Relaxed structures from a DFT study of the reaction Ru(dmbd)(CO)3 → Ru(dmbd)(CO)2* + CO* (dissociative adsorption; dmbd = 2,3-dimethylbutadiene) on bare Al(111)

They can include metastable forms and reference structures, such as a clean host or a free molecule. Learned potentials proposed many of the starting structures, and made any amorphous part.

A slab (Al64C9H10O3Ru), relaxed in r2SCAN+rVV10 with the first 32 atoms held:
87
Lattice="11.281 0 0 -5.6405 9.7696 0 0 0 27.5" pbc="T T F"
Al 0 1.628 6
Al 2.82 1.628 6
Al 5.641 1.628 6
Al 8.461 1.628 6
Al -1.41 4.071 6
Al 1.41 4.071 6
Al 4.23 4.071 6
Al 7.051 4.071 6
Al -2.82 6.513 6
Al 0 6.513 6
Al 2.82 6.513 6
Al 5.641 6.513 6
Al -4.23 8.956 6
Al -1.41 8.956 6
Al 1.41 8.956 6
Al 4.23 8.956 6
Al 1.41 0.814 8.303
Al 4.23 0.814 8.303
Al 7.051 0.814 8.303
Al 9.871 0.814 8.303
Al 0 3.257 8.303
Al 2.82 3.257 8.303
Al 5.64 3.257 8.303
Al 8.461 3.257 8.303
Al -1.41 5.699 8.303
Al 1.41 5.699 8.303
Al 4.23 5.699 8.303
Al 7.051 5.699 8.303
Al -2.82 8.141 8.303
Al 0 8.141 8.303
Al 2.82 8.141 8.303
Al 5.641 8.141 8.303
Al 2.821 0.016 10.573
Al 5.636 -0.001 10.576
Al 8.461 0 10.58
Al -1.409 2.445 10.568
Al 7.049 2.444 10.569
Al 1.434 2.456 10.644
Al 4.206 2.456 10.647
Al -2.821 4.889 10.572
Al 0.013 4.877 10.573
Al 2.82 4.86 10.63
Al 5.627 4.876 10.574
Al -4.228 7.325 10.581
Al -1.415 7.326 10.581
Al 1.402 7.327 10.565
Al 4.238 7.326 10.565
Al -5.637 9.769 10.575
Al 2.819 6.542 12.817
Al -0.022 1.616 12.853
Al 5.66 1.613 12.856
Al 8.46 1.625 12.889
Al -1.413 4.068 12.864
Al 7.05 4.064 12.867
Al -2.824 6.51 12.893
Al 0 6.505 12.883
Al 5.639 6.507 12.883
Al -4.235 8.957 12.879
Al -1.409 8.954 12.884
Al 1.408 8.954 12.889
Al 4.23 8.955 12.889
Al 2.819 1.629 13.029
Al 1.414 4.079 13.027
Al 4.23 4.078 13.033
Ru 2.814 3.326 15.395
H 3.715 5.955 15.446
H 1.969 5.961 15.48
C 2.778 1.418 15.657
C 4.704 3.541 15.714
C 0.928 3.603 15.69
C 2.849 5.468 15.917
O 2.755 0.376 16.146
O -0.108 3.817 16.135
O 5.741 3.724 16.171
C 2.884 5.669 17.394
H 3.874 7.565 17.431
H 2.125 7.674 17.417
C 2.798 3.234 17.591
C 2.964 7.101 17.826
H 3.647 2.626 17.919
H 1.9 2.692 17.906
C 2.853 4.598 18.194
H 2.965 7.227 18.907
C 2.878 4.61 19.692
H 1.992 4.109 20.094
H 3.745 4.057 20.067
H 2.912 5.616 20.108

A slab (Al64C9H10O3Ru), relaxed in r2SCAN+rVV10 with the first 32 atoms held:
87
Lattice="11.281 0 0 -5.6405 9.7696 0 0 0 27.5" pbc="T T F"
Al 0 1.628 6
Al 2.82 1.628 6
Al 5.64 1.628 6
Al 8.461 1.628 6
Al -1.41 4.071 6
Al 1.41 4.071 6
Al 4.23 4.071 6
Al 7.051 4.071 6
Al -2.82 6.513 6
Al 0 6.513 6
Al 2.82 6.513 6
Al 5.64 6.513 6
Al -4.23 8.956 6
Al -1.41 8.956 6
Al 1.41 8.956 6
Al 4.23 8.956 6
Al 1.41 0.814 8.303
Al 4.23 0.814 8.303
Al 7.051 0.814 8.303
Al 9.871 0.814 8.303
Al 0 3.257 8.303
Al 2.82 3.257 8.303
Al 5.64 3.257 8.303
Al 8.461 3.257 8.303
Al -1.41 5.699 8.303
Al 1.41 5.699 8.303
Al 4.23 5.699 8.303
Al 7.051 5.699 8.303
Al -2.82 8.141 8.303
Al 0 8.141 8.303
Al 2.82 8.141 8.303
Al 5.64 8.141 8.303
Al 0.001 0 10.582
Al 5.64 0 10.589
Al 8.458 0 10.583
Al 1.41 2.444 10.583
Al 4.233 2.444 10.583
Al 7.05 2.443 10.59
Al 9.87 2.442 10.583
Al -2.822 4.886 10.584
Al 0.001 4.887 10.584
Al 2.821 4.886 10.591
Al 5.64 4.885 10.591
Al -4.23 7.326 10.589
Al -1.41 7.327 10.59
Al 1.41 7.327 10.59
Al 4.229 7.325 10.583
Al -2.819 9.768 10.582
Al 0 1.628 12.899
Al 2.822 1.629 12.884
Al 5.641 1.628 12.906
Al 8.461 1.628 12.904
Al -1.411 4.072 12.887
Al 1.41 4.071 12.903
Al 4.231 4.071 12.907
Al 7.051 4.071 12.907
Al -2.82 6.513 12.907
Al 0 6.513 12.907
Al 2.82 6.513 12.907
Al 5.641 6.514 12.905
Al -4.23 8.956 12.899
Al -1.41 8.956 12.906
Al 1.41 8.956 12.907
Al 4.229 8.954 12.883
O 2.751 1.554 16.229
O 4.435 8.987 16.218
O -1.364 3.996 16.293
C 10.562 0.141 16.691
C 1.705 1.572 16.698
C -0.826 3.085 16.732
Ru 0.035 1.628 17.628
H 8.933 0.891 19.096
H 1.816 3.359 19.113
C 9.837 1.469 19.251
C 0.874 2.843 19.261
H 3.091 1.381 19.482
H 4.419 8.589 19.453
C -0.268 0.727 19.623
C 0.958 1.455 19.629
H 6.176 8.48 19.603
H -3.296 9.555 19.605
H 9.664 2.456 19.663
H 0.089 3.468 19.67
C 2.279 0.818 19.942
C 5.295 9.031 19.929
H 2.444 0.83 21.024
H 5.188 8.887 21.009

A slab (Al64C9H10O3Ru), relaxed in r2SCAN+rVV10 with the first 32 atoms held:
87
Lattice="11.281 0 0 -5.6405 9.7696 0 0 0 27.5" pbc="T T F"
Al 0 1.628 6
Al 2.82 1.628 6
Al 5.641 1.628 6
Al 8.461 1.628 6
Al -1.41 4.071 6
Al 1.41 4.071 6
Al 4.23 4.071 6
Al 7.051 4.071 6
Al -2.82 6.513 6
Al 0 6.513 6
Al 2.82 6.513 6
Al 5.641 6.513 6
Al -4.23 8.956 6
Al -1.41 8.956 6
Al 1.41 8.956 6
Al 4.23 8.956 6
Al 1.41 0.814 8.303
Al 4.23 0.814 8.303
Al 7.051 0.814 8.303
Al 9.871 0.814 8.303
Al 0 3.257 8.303
Al 2.82 3.257 8.303
Al 5.64 3.257 8.303
Al 8.461 3.257 8.303
Al -1.41 5.699 8.303
Al 1.41 5.699 8.303
Al 4.23 5.699 8.303
Al 7.051 5.699 8.303
Al -2.82 8.141 8.303
Al 0 8.141 8.303
Al 2.82 8.141 8.303
Al 5.641 8.141 8.303
Al 1.415 2.444 10.552
Al 7.044 2.439 10.575
Al 9.866 2.445 10.566
Al 4.236 2.468 10.574
Al 0 4.898 10.569
Al 8.458 4.885 10.563
Al -1.408 7.331 10.587
Al 1.423 7.315 10.595
Al 4.223 7.289 10.649
Al 7.034 7.326 10.567
Al -5.617 9.759 10.559
Al -2.824 9.756 10.574
Al -0.002 9.768 10.58
Al 2.808 9.766 10.551
Al 2.846 4.907 10.656
Al 5.611 4.893 10.651
Al -0.006 1.637 12.842
Al 2.83 1.637 12.829
Al 7.066 4.045 12.846
Al 1.39 4.073 12.821
Al 4.234 8.987 12.782
Al 5.642 1.63 12.878
Al 8.457 1.625 12.871
Al -1.415 4.07 12.875
Al -2.825 6.504 12.857
Al -0.001 6.512 12.923
Al -1.408 8.955 12.886
Al 1.409 8.953 12.878
Al 5.638 6.497 13.024
Al -4.226 8.951 12.95
Al 4.218 4.095 13.09
Al 2.786 6.508 13.139
C -4.351 9.235 14.923
H 1.771 2.712 15.434
Ru 4.254 5.771 15.431
H 4.149 2.723 15.497
C 3.746 7.588 15.531
C 6.121 5.951 15.644
H 0.889 4.22 15.739
O 3.495 8.647 15.922
C 1.635 3.531 16.14
C 4.195 3.605 16.129
O 7.187 6.06 16.075
O -4.462 9.376 16.057
C 2.935 4.189 16.474
H 1.002 6.18 16.731
H 5.004 3.566 16.848
H 1.218 3.101 17.058
C 2.961 5.399 17.22
C 4.251 5.856 17.629
C 1.709 6.148 17.562
H 1.94 7.171 17.857
H 4.988 5.15 17.991
H 4.313 6.839 18.081
H 1.208 5.663 18.406

A slab (Al64C9H10O3Ru), relaxed in r2SCAN+rVV10 with the first 32 atoms held:
87
Lattice="11.281 0 0 -5.6405 9.7696 0 0 0 27.5" pbc="T T F"
Al 0 1.628 6
Al 2.82 1.628 6
Al 5.641 1.628 6
Al 8.461 1.628 6
Al -1.41 4.071 6
Al 1.41 4.071 6
Al 4.23 4.071 6
Al 7.051 4.071 6
Al -2.82 6.513 6
Al 0 6.513 6
Al 2.82 6.513 6
Al 5.641 6.513 6
Al -4.23 8.956 6
Al -1.41 8.956 6
Al 1.41 8.956 6
Al 4.23 8.956 6
Al 1.41 0.814 8.303
Al 4.23 0.814 8.303
Al 7.051 0.814 8.303
Al 9.871 0.814 8.303
Al 0 3.257 8.303
Al 2.82 3.257 8.303
Al 5.64 3.257 8.303
Al 8.461 3.257 8.303
Al -1.41 5.699 8.303
Al 1.41 5.699 8.303
Al 4.23 5.699 8.303
Al 7.051 5.699 8.303
Al -2.82 8.141 8.303
Al 0 8.141 8.303
Al 2.82 8.141 8.303
Al 5.641 8.141 8.303
Al 8.462 0 10.547
Al 2.787 0.007 10.64
Al 5.638 0.009 10.559
Al -1.386 2.435 10.564
Al 4.204 2.439 10.558
Al 7.045 2.452 10.551
Al 0.015 4.87 10.576
Al 2.8 4.889 10.646
Al 5.638 4.889 10.565
Al 8.458 4.887 10.569
Al -1.41 7.324 10.554
Al 1.422 7.324 10.566
Al 4.239 7.325 10.563
Al -4.226 7.355 10.573
Al 0.028 0.021 10.655
Al 1.401 2.419 10.681
Al 8.462 1.632 12.799
Al -0.008 6.525 12.843
Al -1.373 8.948 12.818
Al 4.219 8.958 12.821
Al 5.645 1.63 12.853
Al -1.402 4.064 12.865
Al 4.257 4.06 12.853
Al 7.056 4.075 12.869
Al -2.804 6.512 12.86
Al 5.681 6.528 12.873
Al 2.859 6.562 12.915
Al 1.418 8.967 12.865
Al 2.814 1.592 13.007
Al 1.394 4.051 12.955
Al 0.003 1.606 13.117
Al -4.227 8.941 13.088
C 2.336 5.219 14.481
Ru 1.452 0.698 15.409
H 8.8 1.269 15.471
C 2.953 1.866 15.485
H 4.49 9.038 15.572
H 9.575 2.85 15.721
O 2.382 5.241 15.665
C -3.265 8.847 15.684
O 3.815 2.495 15.938
C 9.431 1.855 16.141
O -2.76 7.905 16.117
C 5.232 9.508 16.212
C -0.576 1.137 16.454
H 0.095 3.833 16.521
H 5.586 8.853 17
C 0.491 1.795 17.127
H 8.876 1.974 17.08
C 0.495 3.272 17.365
C 1.546 0.948 17.59
H 1.504 3.633 17.557
H 2.427 1.432 17.995
H -4.327 9.763 18.046
H -0.118 3.503 18.243

A slab (Al64C9H10O3Ru), relaxed in r2SCAN+rVV10 with the first 32 atoms held:
87
Lattice="11.281 0 0 -5.6405 9.7696 0 0 0 27.5" pbc="T T F"
Al 0 1.628 6
Al 2.82 1.628 6
Al 5.641 1.628 6
Al 8.461 1.628 6
Al -1.41 4.071 6
Al 1.41 4.071 6
Al 4.23 4.071 6
Al 7.051 4.071 6
Al -2.82 6.513 6
Al 0 6.513 6
Al 2.82 6.513 6
Al 5.641 6.513 6
Al -4.23 8.956 6
Al -1.41 8.956 6
Al 1.41 8.956 6
Al 4.23 8.956 6
Al 1.41 0.814 8.303
Al 4.23 0.814 8.303
Al 7.051 0.814 8.303
Al 9.871 0.814 8.303
Al 0 3.257 8.303
Al 2.82 3.257 8.303
Al 5.64 3.257 8.303
Al 8.461 3.257 8.303
Al -1.41 5.699 8.303
Al 1.41 5.699 8.303
Al 4.23 5.699 8.303
Al 7.051 5.699 8.303
Al -2.82 8.141 8.303
Al 0 8.141 8.303
Al 2.82 8.141 8.303
Al 5.641 8.141 8.303
Al 8.464 0.019 10.55
Al 0.002 0.005 10.564
Al 5.614 0.03 10.643
Al 1.428 2.427 10.579
Al 4.238 2.404 10.644
Al 7.036 2.436 10.592
Al -1.407 2.455 10.577
Al -2.811 4.882 10.574
Al 2.804 4.869 10.551
Al 5.655 4.878 10.557
Al -4.226 7.33 10.556
Al -1.408 7.345 10.574
Al 1.388 7.314 10.551
Al 4.23 7.327 10.557
Al 2.852 0.019 10.657
Al 0.008 4.894 10.656
Al 4.231 4.077 12.796
Al 2.841 6.526 12.811
Al -4.272 8.942 12.823
Al 1.432 8.942 12.774
Al -0.008 1.598 12.88
Al 8.453 1.627 12.889
Al 1.422 4.011 12.906
Al -1.436 4.06 12.886
Al 7.046 4.072 12.896
Al -2.851 6.522 12.86
Al 5.634 6.509 12.856
Al 4.221 8.957 12.862
Al -0.043 6.553 12.953
Al -1.421 8.961 13.043
Al 2.842 1.604 13.097
Al 5.653 1.657 13.157
C 0.718 5.253 14.481
Ru 4.256 0.724 15.434
H 3.398 4.572 15.383
H 1.93 2.718 15.477
C 0.341 9.741 15.54
H 5.134 4.331 15.691
O 0.794 5.289 15.665
C -2.431 8.938 15.672
O 1.339 9.273 15.884
C 2.595 2.134 16.105
C 4.129 4.179 16.088
O -3.033 8.045 16.082
C 3.835 2.758 16.445
H 6.589 3.052 16.724
H 2.061 1.534 16.832
H 4.042 4.785 16.998
C 4.763 1.996 17.208
C 4.316 0.708 17.633
C 6.126 2.515 17.552
H 6.786 1.699 17.847
H 3.304 0.576 17.996
H 5.045 0.055 18.099
H 6.055 3.206 18.398

A slab (Al64C9H10O3Ru), relaxed in r2SCAN+rVV10 with the first 32 atoms held:
87
Lattice="11.281 0 0 -5.6405 9.7696 0 0 0 27.5" pbc="T T F"
Al 0 1.628 6
Al 2.82 1.628 6
Al 5.64 1.628 6
Al 8.461 1.628 6
Al -1.41 4.071 6
Al 1.41 4.071 6
Al 4.23 4.071 6
Al 7.051 4.071 6
Al -2.82 6.513 6
Al 0 6.513 6
Al 2.82 6.513 6
Al 5.64 6.513 6
Al -4.23 8.956 6
Al -1.41 8.956 6
Al 1.41 8.956 6
Al 4.23 8.956 6
Al 1.41 0.814 8.303
Al 4.23 0.814 8.303
Al 7.051 0.814 8.303
Al 9.871 0.814 8.303
Al 0 3.257 8.303
Al 2.82 3.257 8.303
Al 5.64 3.257 8.303
Al 8.461 3.257 8.303
Al -1.41 5.699 8.303
Al 1.41 5.699 8.303
Al 4.23 5.699 8.303
Al 7.051 5.699 8.303
Al -2.82 8.141 8.303
Al 0 8.141 8.303
Al 2.82 8.141 8.303
Al 5.64 8.141 8.303
Al 0.004 0.017 10.561
Al 2.818 0.024 10.559
Al 1.421 2.443 10.587
Al 4.24 2.426 10.581
Al 9.851 2.431 10.594
Al -2.811 4.877 10.558
Al 0.001 4.885 10.578
Al 2.813 4.882 10.577
Al 5.636 4.882 10.555
Al -1.402 7.319 10.556
Al 1.41 7.346 10.574
Al 4.223 7.325 10.556
Al 7.049 7.324 10.564
Al 5.669 0.023 10.651
Al 8.434 0.029 10.659
Al 7.059 2.405 10.65
Al 7.049 4.087 12.796
Al -1.442 8.944 12.798
Al 4.263 8.948 12.8
Al -0.013 1.632 12.898
Al -1.411 4.072 12.868
Al 1.403 4.079 12.881
Al 4.235 4.073 12.854
Al -2.821 6.514 12.85
Al 0 6.52 12.886
Al 2.819 6.518 12.873
Al 5.642 6.51 12.867
Al -4.232 8.953 12.859
Al 2.829 1.632 12.957
Al 1.411 8.951 13.038
Al 5.666 1.623 13.089
Al 8.472 1.648 13.171
C 2.71 1.713 14.95
Ru 7.051 0.74 15.448
H 7.48 4.663 15.415
H 5.499 3.326 15.519
C 2.797 9.232 15.536
C -0.104 9.408 15.698
H -2.225 3.935 15.773
O 3.614 8.504 15.909
O 2.673 1.739 16.097
C 8.039 4.072 16.141
O -0.988 8.771 16.073
C 5.957 2.585 16.168
C 7.338 2.795 16.471
H -1.234 2.197 16.646
H 5.279 2.2 16.919
H 8.1 4.67 17.058
C 8.001 1.769 17.202
C 9.47 1.821 17.493
C 7.181 0.688 17.647
H 9.847 0.834 17.755
H 6.192 0.883 18.044
H 2.04 9.604 18.091
H 9.655 2.484 18.344
